Relaxed crystal structures

KNa2BP2 (C2/m), relaxed in r2SCAN+rVV10:
{"group": "C2/m", "cell": {"a": 12.875, "b": 4.859, "c": 4.948, "beta": 103.42}, "sites": [["B", "2a", 0, 0, 0], ["K", "2d", 0, 0.5, 0.5], ["Na", "4i", 0.2462, 0, 0.7673], ["P", "4i", 0.1328, 0, 0.2036]]}

Na3BP2 (C2/m), relaxed in r2SCAN+rVV10:
{"group": "C2/m", "cell": {"a": 8.264, "b": 4.86, "c": 6.866, "beta": 109.63}, "sites": [["B", "2a", 0, 0, 0], ["Na", "2d", 0, 0.5, 0.5], ["Na", "4i", 0.26, 0, 0.8208], ["P", "4i", 0.1082, 0, 0.2723]]}

K2NaBP2 (R-3m), relaxed in r2SCAN+rVV10:
{"group": "R-3m", "cell": {"a": 5.342, "c": 18.701}, "sites": [["K", "6c", 0, 0, 0.2252], ["Na", "3a", 0, 0, 0], ["B", "3b", 0, 0, 0.5], ["P", "6c", 0, 0, 0.4049]]}

KNa2BP2 (C2/m), relaxed in r2SCANh:
{"group": "C2/m", "cell": {"a": 12.927, "b": 4.892, "c": 4.975, "beta": 103.75}, "sites": [["B", "2a", 0, 0, 0], ["K", "2d", 0, 0.5, 0.5], ["Na", "4i", 0.2465, 0, 0.7667], ["P", "4i", 0.1328, 0, 0.2008]]}

KNa2BP2 (I4/mmm), relaxed in r2SCANh:
{"group": "I4/mmm", "cell": {"a": 4.844, "c": 13.137}, "sites": [["B", "2a", 0, 0, 0], ["K", "2b", 0, 0, 0.5], ["Na", "4d", 0, 0.5, 0.25], ["P", "4e", 0, 0, 0.1343]]}

KNa2BP2 (Pnnm), relaxed in r2SCAN+rVV10:
{"group": "Pnnm", "cell": {"a": 4.91, "b": 12.718, "c": 4.835}, "sites": [["B", "2a", 0, 0, 0], ["K", "2c", 0, 0.5, 0], ["Na", "4g", 0.6041, 0.246, 0], ["P", "4g", 0.1098, 0.1326, 0]]}

KNa2BP2 (P42/mnm), relaxed in r2SCAN+rVV10:
{"group": "P4_2/mnm", "cell": {"a": 6.824, "c": 6.46}, "sites": [["B", "2a", 0, 0, 0], ["K", "2b", 0, 0, 0.5], ["Na", "4d", 0, 0.5, 0.25], ["P", "4f", 0.1833, 0.1833, 0]]}

KNa2BP2 (C2/m), relaxed in r2SCAN+rVV10:
{"group": "C2/m", "cell": {"a": 8.307, "b": 4.942, "c": 7.563, "beta": 106.08}, "sites": [["B", "2a", 0, 0, 0], ["K", "2d", 0, 0.5, 0.5], ["Na", "4i", 0.2702, 0, 0.8601], ["P", "4i", 0.1063, 0, 0.2389]]}

KNa2BP2 (C2/m), relaxed in r2SCANh:
{"group": "C2/m", "cell": {"a": 8.359, "b": 4.973, "c": 7.621, "beta": 105.83}, "sites": [["B", "2a", 0, 0, 0], ["K", "2d", 0, 0.5, 0.5], ["Na", "4i", 0.2684, 0, 0.86], ["P", "4i", 0.1076, 0, 0.2354]]}
